Relaxed surfaces of RbScO2 (Pna21)

Miller indices refer to the conventional cell with roughly a = 6.2 Å, b = 8.4 Å, c = 6.2 Å. A slab's termination, or an adsorbate's site, needn't be the most stable one. Unless it was free, the lattice is the bulk crystal's, which may come from another functional.

A (011) slab (24 O, 12 Rb and 12 Sc atoms), relaxed in r2SCAN with the first 16 atoms held:
48
Lattice="6.1377 0 0 0 10.328 0 0 0 29.2932" pbc="T T F"
Rb 2.779 2.594 12.844
Rb 0.29 7.758 12.844
O 0.133 3.595 13.381
O 2.936 8.759 13.381
Rb 5.848 0.859 14.092
Rb 3.359 6.023 14.092
O 3.202 1.048 15.212
Sc 0.293 4.278 15.23
O 6.005 6.212 15.212
Sc 2.776 9.442 15.23
O 2.171 4.036 15.811
O 0.898 9.2 15.811
Sc 3.362 2.583 16.449
O 5.24 3.21 16.404
Sc 5.844 7.747 16.449
O 3.966 8.374 16.404
Rb 0.378 4.348 8.103
Rb 2.69 9.512 8.103
O 0.148 0.004 8.549
O 2.921 5.168 8.549
Rb 3.44 2.593 9.294
Rb 5.766 7.757 9.294
Sc 0.3 0.758 10.291
O 6.022 2.739 10.29
Sc 2.769 5.922 10.291
O 3.184 7.903 10.29
O 2.226 0.543 10.856
O 0.843 5.707 10.856
Sc 5.832 4.249 11.549
O 3.944 4.839 11.533
Sc 3.375 9.413 11.549
O 5.262 10.003 11.533
Rb 0.288 0.938 17.672
Rb 2.781 6.102 17.672
O 2.935 1.942 18.283
O 0.134 7.106 18.283
Rb 5.877 4.36 19.093
Rb 3.33 9.524 19.093
Sc 2.763 2.557 20.122
Sc 0.305 7.721 20.122
O 3.164 4.504 20.164
O 6.043 9.668 20.164
O 0.86 2.253 20.585
O 2.209 7.417 20.585
Sc 5.816 0.912 21.224
O 4.003 1.442 21.182
Sc 3.391 6.076 21.224
O 5.204 6.606 21.182

A (110) slab (40 O, 20 Rb and 20 Sc atoms), relaxed in r2SCAN:
80
Lattice="6.0273 0 0 0 10.3928 0 0 0 40.2381" pbc="T T F"
Rb 0.101 0.647 7.541
O 3.292 0.654 7.995
Rb 3.12 3.291 8.585
O 0.148 3.115 9.44
Sc 2.975 10.315 9.712
O 3.333 8.402 10.183
O 1.101 0.282 10.354
O 4.105 5.187 10.649
Sc 5.93 4.601 10.71
Sc 5.895 1.688 10.803
O 4.081 1.053 10.993
Sc 2.984 6.756 11.138
O 1.131 6.04 11.162
Rb 5.859 8.557 11.405
O 0.028 3.163 12.288
Rb 2.934 3.355 12.356
O 3.474 7.2 13.015
Rb 2.999 10.279 13.256
Rb 5.925 5.884 13.74
Sc 5.949 2.434 14.236
O 0.38 0.529 14.3
O 4.114 2.669 14.872
Sc 3.055 7.399 14.914
O 1.168 7.884 15.264
O 1.072 3.61 15.354
O 4.185 8.851 15.619
Sc 0.03 9.463 15.63
O 3.513 5.745 15.895
Sc 2.958 3.856 15.96
Rb 0.074 5.912 17.05
Rb 3.09 0.527 17.139
O 0.35 10.158 17.461
O 3.118 3.308 17.845
Rb 6.02 2.499 17.999
Rb 3.049 7.49 18.41
O 0.263 7.506 19.329
Sc 5.984 9.472 19.281
Sc 2.881 3.926 19.709
O 4.074 9.829 19.655
O 0.981 4.437 19.959
O 3.994 5.474 20.279
Sc 5.894 5.986 20.529
O 1.061 0.082 20.583
O 3.276 2.405 20.909
Sc 2.97 0.44 20.957
Rb 0.035 2.422 21.828
Rb 3.006 7.412 22.239
O 0.104 6.603 22.393
O 3.364 10.146 22.777
Rb 0.076 9.384 23.099
Rb 3.088 3.999 23.188
O 0.499 4.166 24.343
Sc 5.971 6.056 24.278
Sc 3.044 0.449 24.608
O 1.172 1.061 24.619
O 4.085 6.302 24.884
O 4.182 2.028 24.974
Sc 0.042 2.512 25.324
O 1.101 7.242 25.366
O 3.394 9.382 25.939
Sc 2.936 7.477 26.002
Rb 2.911 4.028 26.499
Rb 6.013 10.025 26.982
O 0.461 2.711 27.223
Rb 5.948 6.556 27.883
O 3.042 6.748 27.95
Rb 2.845 1.355 28.833
Sc 5.998 3.155 29.1
O 4.145 3.871 29.076
O 1.067 8.859 29.245
Sc 2.882 8.223 29.435
Sc 2.917 5.311 29.528
O 1.091 4.724 29.589
O 4.115 9.63 29.884
O 0.32 1.51 30.055
Sc 5.989 9.989 30.526
O 3.162 6.796 30.798
Rb 0.106 6.621 31.653
O 0.278 9.257 32.243
Rb 3.115 9.264 32.697

A (101) slab (48 O, 24 Rb and 24 Sc atoms), relaxed in r2SCAN with the first 38 atoms held:
96
Lattice="8.3869 0 0 0 17.2046 0 0 0 28.8243" pbc="T T F"
O 3.665 1.274 12.087
O 3.665 9.876 12.087
O 7.859 5.764 12.273
O 2.605 6.859 12.25
O 7.859 14.366 12.273
O 2.605 15.461 12.25
O 5.781 3.466 13.143
O 5.781 12.069 13.143
Sc 3.141 8.43 13.331
Sc 3.141 17.032 13.331
Rb 7.359 8.367 13.4
Rb 7.359 16.969 13.4
Sc 7.334 4.547 13.742
Sc 7.334 13.15 13.742
Rb 3.165 4.479 13.806
Rb 3.165 13.082 13.806
O 0.528 3.463 14.238
O 0.528 12.066 14.238
O 1.588 0.446 14.401
O 4.722 7.954 14.424
O 1.588 9.048 14.401
O 4.722 16.556 14.424
O 6.799 5.656 15.293
O 6.799 14.258 15.293
Sc 1.053 2.017 15.481
Sc 1.053 10.62 15.481
Rb 5.221 1.954 15.55
Rb 5.221 10.557 15.55
Sc 5.246 6.737 15.892
Sc 5.246 15.339 15.892
Rb 1.028 6.669 15.956
Rb 1.028 15.271 15.956
O 3.665 5.653 16.388
O 3.665 14.255 16.388
O 7.859 1.541 16.574
O 2.605 2.636 16.551
O 7.859 10.143 16.574
O 2.605 11.238 16.551
Rb 7.61 5.316 8.304
O 6.827 7.777 8.832
O 1.705 2.591 8.912
O 1.164 10.614 8.907
Rb 7.01 13.099 9.014
O 6.12 15.927 9.089
Sc 2.73 4.083 9.199
Sc 2.312 12.145 9.157
Rb 3.166 0.241 9.417
Sc 7.285 0.092 9.51
O 1.654 5.683 9.545
Rb 3.128 8.609 9.521
Sc 7.827 9.234 9.507
O 1.287 13.613 9.761
O 4.018 12.131 10.112
O 4.385 3.813 10.22
O 0.544 16.699 10.353
O 6.663 10.468 10.551
O 6.558 1.377 10.775
O 0.51 8.418 10.939
Rb 5.366 6.337 11.071
Sc 0.98 6.565 11.223
Sc 0.999 14.996 11.181
Rb 5.1 14.779 11.293
Sc 5.124 2.487 11.533
Sc 5.091 11.106 11.492
Rb 0.865 2.166 11.574
Rb 0.967 10.945 11.819
Rb 7.47 4.04 17.405
O 5.693 7.948 17.431
O 5.839 16.523 17.363
Sc 3.22 4.178 17.624
Sc 3.225 12.789 17.645
Rb 2.98 8.651 17.71
Rb 7.381 12.884 17.733
Sc 7.315 8.878 18.019
Sc 7.375 0.337 18.072
Rb 3.581 0.533 18.21
O 4.893 3.647 18.431
O 0.488 16.27 18.488
O 0.275 7.496 18.605
O 4.818 12.052 18.574
O 1.815 4.803 18.98
O 1.838 13.386 18.977
O 6.873 1.469 19.613
O 6.962 9.989 19.62
Sc 0.419 5.888 19.701
Sc 1.604 15.255 19.669
Rb 4.946 6.643 19.914
Sc 5.152 10.67 19.879
Sc 5.909 3.154 20.088
Rb 1.296 10.756 20.097
O 7.241 4.901 20.175
O 3.76 9.474 20.163
O 2.833 16.349 20.509
Rb 1.991 2.261 20.794
O 4.602 2.644 21.325
Rb 5.197 0.045 21.507

A (100) slab (24 O, 12 Rb and 12 Sc atoms), relaxed in r2SCAN:
48
Lattice="6.0273 0 0 0 8.3869 0 0 0 33.0394" pbc="T T F"
Rb 0.079 5.738 7.979
O 3.402 5.927 8.413
Rb 3.148 3.35 9.244
O 1.008 7.905 9.504
Sc 2.948 7.349 9.558
O 4.1 0.633 9.709
O 0.346 2.911 9.999
Sc 5.931 0.979 10.09
O 3.062 6.736 11.468
Sc 5.964 3.24 11.896
Rb 5.928 6.797 11.906
O 4.093 3.675 12.14
Rb 2.983 0.997 12.333
O 0.033 1.26 12.398
Sc 2.942 5.191 12.606
O 1.116 4.494 12.799
O 3.476 5.739 14.429
Sc 5.974 0.989 14.519
O 4.179 0.44 15.032
Rb 0.066 5.315 15.116
O 1.167 7.937 15.061
Rb 3.059 3.151 15.254
Sc 3.006 7.301 15.466
O 0.219 2.589 15.642
O 3.232 6.782 17.397
Sc 6.019 3.108 17.573
Rb 0.046 7.344 17.785
Rb 3.08 1.122 17.923
O 4.181 3.744 17.979
O 1.165 4.633 18.007
Sc 2.96 5.182 18.52
O 0.462 1.545 18.611
O 4.129 0.3 20.241
Sc 5.956 0.998 20.434
O 3.047 5.454 20.641
Rb 5.997 5.19 20.706
O 1.08 7.868 20.899
Rb 2.915 2.603 21.134
Sc 2.95 7.434 21.143
O 0.048 2.542 21.571
Sc 2.917 5.172 22.949
O 3.359 7.104 23.04
O 1.087 4.826 23.331
Sc 5.961 3.155 23.481
O 4.022 3.711 23.535
Rb 0.135 7.543 23.795
O 0.388 1.734 24.626
Rb 3.093 1.545 25.061

A (102) slab (64 O, 32 Rb and 32 Sc atoms), relaxed in r2SCAN with the first 48 atoms held:
128
Lattice="13.6753 0 0 0 16.7737 0 0 0 26.7206" pbc="T T F"
O 0.683 6.799 11.759
O 0.683 15.186 11.759
O 6.251 4.722 12.008
O 6.251 13.109 12.008
O 13.327 3.665 12.125
O 13.327 12.052 12.125
O 8.664 2.605 12.32
Sc 2.515 7.334 12.29
O 8.664 10.992 12.32
Sc 2.515 15.721 12.29
Rb 2.477 3.165 12.375
Rb 2.477 11.552 12.375
Sc 9.879 1.053 12.548
Sc 9.879 9.439 12.548
Rb 9.834 5.221 12.631
Rb 9.834 13.608 12.631
O 3.438 5.781 13.111
O 3.438 14.168 13.111
O 9.006 7.859 13.36
O 9.006 16.245 13.36
O 2.406 0.528 13.477
O 2.406 8.915 13.477
Sc 5.269 5.246 13.642
Sc 5.269 13.633 13.642
Rb 5.231 1.028 13.728
O 11.419 1.588 13.673
Rb 5.231 9.415 13.728
O 11.419 9.975 13.673
Sc 12.634 3.141 13.901
Sc 12.634 11.528 13.901
Rb 12.589 7.359 13.983
Rb 12.589 15.746 13.983
O 6.193 6.799 14.464
O 6.193 15.186 14.464
O 11.76 4.722 14.713
O 11.76 13.109 14.713
O 5.161 3.665 14.83
O 5.161 12.052 14.83
O 0.498 2.605 15.025
Sc 8.024 7.334 14.995
O 0.498 10.992 15.025
Sc 8.024 15.721 14.995
Rb 7.986 3.165 15.081
Rb 7.986 11.552 15.081
Sc 1.713 1.053 15.254
Rb 1.669 5.221 15.336
Sc 1.713 9.439 15.254
Rb 1.669 13.608 15.336
Rb 13.308 7.504 7.758
Rb 8.021 8.421 7.837
O 10.661 8.016 8.019
Rb 7.82 1.409 8.306
Sc 7.579 14.65 8.542
O 9.259 15.619 8.482
O 0.22 10.01 8.562
O 13.631 1.373 8.748
Sc 1.449 2.501 8.676
O 3.492 10.259 8.695
Sc 1.718 11.076 8.683
O 6.085 15.906 8.748
O 3.179 1.572 8.753
Rb 1.413 15.718 8.757
Rb 11.226 10.661 8.877
O 5.867 7.149 9.135
O 7.27 3.758 9.505
O 7.638 13.014 9.486
Sc 10.952 15.861 9.464
Sc 4.633 0.462 9.623
O 1.247 4.228 9.572
Sc 4.747 8.976 9.603
O 1.411 12.807 9.637
Rb 11.251 3.125 9.658
Sc 10.558 7.196 9.726
Rb 3.757 5.377 9.849
Sc 6.991 5.652 9.924
Rb 4.371 13.356 9.938
O 11.993 5.771 9.988
O 8.699 6.446 10.013
O 12.032 14.367 9.955
O 6.074 10.195 10.49
O 3.542 16.007 10.598
O 10.646 0.463 10.749
O 5.805 1.448 10.88
Sc 13.644 5.183 10.887
O 3.671 8.03 10.86
O 10.714 8.797 10.886
Sc 13.649 13.537 10.887
Sc 7.234 11.71 11.07
Sc 6.989 2.991 11.309
Rb 13.403 9.332 11.288
Rb 13.418 0.969 11.48
Rb 6.98 15.713 11.62
Rb 7.016 7.926 11.721
O 8.951 14.067 15.516
O 8.895 5.722 15.621
O 0.624 8.032 16.127
O 0.567 16.386 16.134
O 7.994 0.47 16.229
O 3.239 1.602 16.29
O 8.233 8.882 16.338
O 3.307 9.938 16.323
Sc 10.564 13.38 16.345
Sc 10.722 5.214 16.351
Rb 11.337 9.525 16.389
Rb 10.658 1.06 16.509
Sc 4.649 11.425 16.65
Sc 4.445 3.249 16.665
Rb 4.463 7.326 16.983
O 3.713 4.893 17.123
O 11.496 6.928 17.122
O 11.431 14.935 17.173
O 9.665 11.632 17.254
O 10.369 3.635 17.37
O 3.852 12.886 17.485
Sc 13.301 15.367 17.547
O 6.177 2.738 17.626
Sc 13.372 7.026 17.581
Sc 8.231 10.303 17.636
O 6.493 11.016 17.572
Sc 6.796 0.909 17.756
Rb 13.403 2.982 17.81
O 0.337 5.37 17.779
Rb 6.64 13.865 17.9
Rb 3.374 15.636 17.923
O 0.707 14.03 18.095
Rb 7.932 4.682 18.256
Rb 1.695 11.682 18.456
O 5.905 16.304 18.556

A (010) slab (16 O, 8 Rb and 8 Sc atoms), relaxed in r2SCAN:
32
Lattice="6.0273 0 0 0 6.1377 0 0 0 31.6564" pbc="T T F"
O 0.225 2.217 8.189
Rb 3.1 2.783 8.364
Sc 5.947 0.455 8.601
O 4.072 0.119 9.002
O 1.048 5.984 10.075
Rb 0.032 3.423 10.635
Sc 2.956 5.817 10.577
O 3.246 3.925 11.082
O 3.292 0.848 12.145
Rb 0.051 0.305 12.726
Sc 2.973 2.74 12.653
O 1.098 2.906 13.238
O 4.104 3.18 14.22
Sc 5.987 3.352 14.788
Rb 3.068 5.81 14.765
O 0.27 5.239 15.306
O 0.27 2.17 16.351
Sc 5.987 0.283 16.869
Rb 3.068 2.741 16.892
O 4.104 0.111 17.437
O 1.098 5.974 18.418
Rb 0.051 3.374 18.93
Sc 2.973 5.809 19.003
O 3.292 3.917 19.512
O 3.246 0.856 20.575
Rb 0.032 0.354 21.022
Sc 2.956 2.748 21.079
O 1.048 2.915 21.581
O 4.072 3.188 22.654
Sc 5.947 3.524 23.056
Rb 3.1 5.852 23.293
O 0.225 5.286 23.467

A (212) slab (40 O, 20 Rb and 20 Sc atoms), relaxed in r2SCAN with the first 32 atoms held:
80
Lattice="8.6023 0 0 -4.2231 17.3162 0 0 0 26.2386" pbc="T T F"
Rb 6.669 7.72 11.325
Sc 4.207 14.213 11.389
O 1.541 9.381 11.537
O -0.76 16.969 11.619
O -0.757 11.609 11.863
Rb 0.256 14.308 11.856
Rb 1.954 3.557 11.973
O -3.777 15.983 12.04
O 5.656 1.965 12.116
Sc 6.737 3.618 12.31
O 2.636 6.34 12.293
O 5.653 5.273 12.398
Rb 4.144 10.145 12.504
Sc 0.324 10.253 12.829
O 3.731 12.954 12.84
Sc -2.206 16.77 12.953
Rb 2.446 16.912 13.408
Sc 4.207 6.089 13.472
O 1.541 1.257 13.62
O -0.76 8.845 13.702
O -0.757 3.485 13.946
Rb 0.256 6.184 13.938
O 4.825 7.859 14.123
Rb -2.269 12.749 14.056
O 1.433 11.157 14.199
Sc 2.514 12.81 14.393
O -1.587 15.532 14.376
O 1.43 14.465 14.481
Rb 4.144 2.021 14.587
Sc 0.324 2.129 14.912
O 3.731 4.829 14.923
Sc 6.397 8.646 15.036
O 0.656 3.839 8.189
Rb 0.21 9.283 8.532
Sc 1.323 2.12 8.58
O 0.243 0.401 8.684
O 6.543 6.536 8.711
Sc 5.393 8.135 8.716
O -0.312 12.09 8.931
Sc 2.994 16.556 9.02
Sc -0.392 5.251 9.236
Rb -1.848 15.528 9.262
O 6.193 9.748 9.391
O 5.712 0.253 9.49
O 2.898 2.101 9.734
O 3.785 7.773 9.665
Rb 4.357 4.911 9.768
O 0.716 6.719 9.858
Rb 2.085 11.98 9.931
O 2.92 14.885 9.951
Sc -1.716 11.701 10.098
O -2.982 13.281 10.396
Sc 4.428 1.087 10.741
O -0.713 3.997 10.726
Sc 2.152 7.588 10.885
Rb -0.246 1.229 11.282
O 5.884 10.464 15.543
O 7.747 0.638 15.678
Rb 2.946 9.341 15.732
Sc -0.21 14.897 15.67
O 3.757 12.702 15.94
Rb 4.814 15.361 16.106
O 1.461 3.075 16.203
O 1.406 6.552 16.311
Sc 2.466 4.846 16.441
O -1.463 13.462 16.532
Rb 6.08 4.597 16.561
Rb -0.061 11.078 16.629
O 0.609 16.43 16.616
O -1.519 7.669 16.667
Sc 5.392 11.937 16.843
Sc 6.204 0.46 16.92
O 5.418 2.073 17.208
Sc 0.293 7.575 17.457
O 3.535 4.981 18
O 1.257 9.089 17.994
Rb 4.389 7.568 18.278
O 4.893 11.062 18.395
Rb 3.139 2.345 18.503
Rb 2.533 11.147 19.279
